Relaxed structures: Ir(001) on BaO-ended BaZrO3(001) (cubic perovskite structure)

The metal film is strained to fit the substrate, and the learned potential PET-MAD placed it. DFT then relaxed the substrate's upper half and the film's two nearest planes, with the rest of the film rigid.

The substrate's slab alone (8 Ba, 24 O and 8 Zr atoms), relaxed in r2SCAN+rVV10:
40
Lattice="8.3866 0 0 0 8.3866 0 0 0 25.1952" pbc="T T F"
O 2.096 0 5.5
O 6.29 0 5.5
O 0 2.097 5.502
Zr 2.097 2.097 5.516
O 4.193 2.097 5.502
Zr 6.29 2.097 5.516
O 2.096 4.193 5.5
O 6.29 4.193 5.5
O 0 6.29 5.502
Zr 2.097 6.29 5.516
O 4.193 6.29 5.502
Zr 6.29 6.29 5.516
Ba 0 0 7.491
Ba 4.193 0 7.491
O 2.097 2.097 7.491
O 6.29 2.097 7.491
Ba 0 4.193 7.491
Ba 4.193 4.193 7.491
O 2.097 6.29 7.491
O 6.29 6.29 7.491
O 2.108 0.001 9.621
O 6.28 0.001 9.617
O 0.001 2.108 9.619
O 0.001 6.28 9.618
Zr 2.092 2.092 9.673
O 4.194 2.109 9.672
Zr 6.296 2.092 9.673
O 2.109 4.194 9.669
O 6.279 4.194 9.674
Zr 2.092 6.295 9.673
O 4.194 6.28 9.673
Zr 6.296 6.296 9.673
Ba 4.193 4.194 11.546
Ba 0.001 0.001 11.594
Ba 4.196 0.001 11.563
Ba 0.002 4.194 11.562
O 2.061 2.065 11.704
O 6.328 2.057 11.704
O 2.059 6.324 11.704
O 6.329 6.332 11.703

The substrate's slab alone (8 Ba, 24 O and 8 Zr atoms), relaxed in r2SCAN+rVV10:
40
Lattice="8.3866 0 0 0 8.3866 0 0 0 25.1952" pbc="T T F"
O 2.096 0 5.5
O 6.29 0 5.5
O 0 2.097 5.502
Zr 2.097 2.097 5.516
O 4.193 2.097 5.502
Zr 6.29 2.097 5.516
O 2.096 4.193 5.5
O 6.29 4.193 5.5
O 0 6.29 5.502
Zr 2.097 6.29 5.516
O 4.193 6.29 5.502
Zr 6.29 6.29 5.516
Ba 0 0 7.491
Ba 4.193 0 7.491
O 2.097 2.097 7.491
O 6.29 2.097 7.491
Ba 0 4.193 7.491
Ba 4.193 4.193 7.491
O 2.097 6.29 7.491
O 6.29 6.29 7.491
O 2.097 0 9.643
O 6.29 0 9.643
O 0 2.095 9.643
O 4.193 2.095 9.643
O 2.097 4.193 9.643
O 6.29 4.193 9.643
O 0 6.289 9.643
O 4.193 6.289 9.643
Zr 2.095 2.1 9.671
Zr 6.288 2.1 9.671
Zr 2.095 6.294 9.671
Zr 6.288 6.294 9.671
Ba 4.186 0.018 11.556
Ba 8.379 0.018 11.556
Ba 4.186 4.211 11.556
Ba 8.379 4.211 11.556
O 2.103 2.081 11.696
O 6.297 2.081 11.696
O 2.103 6.274 11.696
O 6.297 6.274 11.696

The strained film alone (36 Ir atoms), relaxed in r2SCAN+rVV10:
36
Lattice="8.3866 0 0 0 8.3866 0 0 0 25.1952" pbc="T T F"
Ir 1.555 1.261 14
Ir 4.35 1.261 14
Ir 7.146 1.261 14
Ir 1.555 4.056 14
Ir 4.35 4.056 14
Ir 7.146 4.056 14
Ir 1.555 6.852 14
Ir 4.35 6.852 14
Ir 7.146 6.852 14
Ir 0.158 2.658 15.752
Ir 2.953 2.658 15.752
Ir 5.749 2.658 15.752
Ir 0.158 5.454 15.752
Ir 2.953 5.454 15.752
Ir 5.749 5.454 15.752
Ir 0.158 8.249 15.752
Ir 2.953 8.249 15.752
Ir 5.749 8.249 15.752
Ir 1.556 1.262 17.638
Ir 4.352 1.262 17.638
Ir 7.147 1.262 17.638
Ir 1.556 4.057 17.638
Ir 4.352 4.057 17.638
Ir 7.147 4.057 17.638
Ir 1.556 6.853 17.638
Ir 4.352 6.853 17.638
Ir 7.147 6.853 17.638
Ir 0.158 2.66 19.555
Ir 2.954 2.66 19.555
Ir 5.749 2.66 19.555
Ir 0.158 5.455 19.555
Ir 2.954 5.455 19.555
Ir 5.749 5.455 19.555
Ir 0.158 8.251 19.555
Ir 2.954 8.251 19.555
Ir 5.749 8.251 19.555
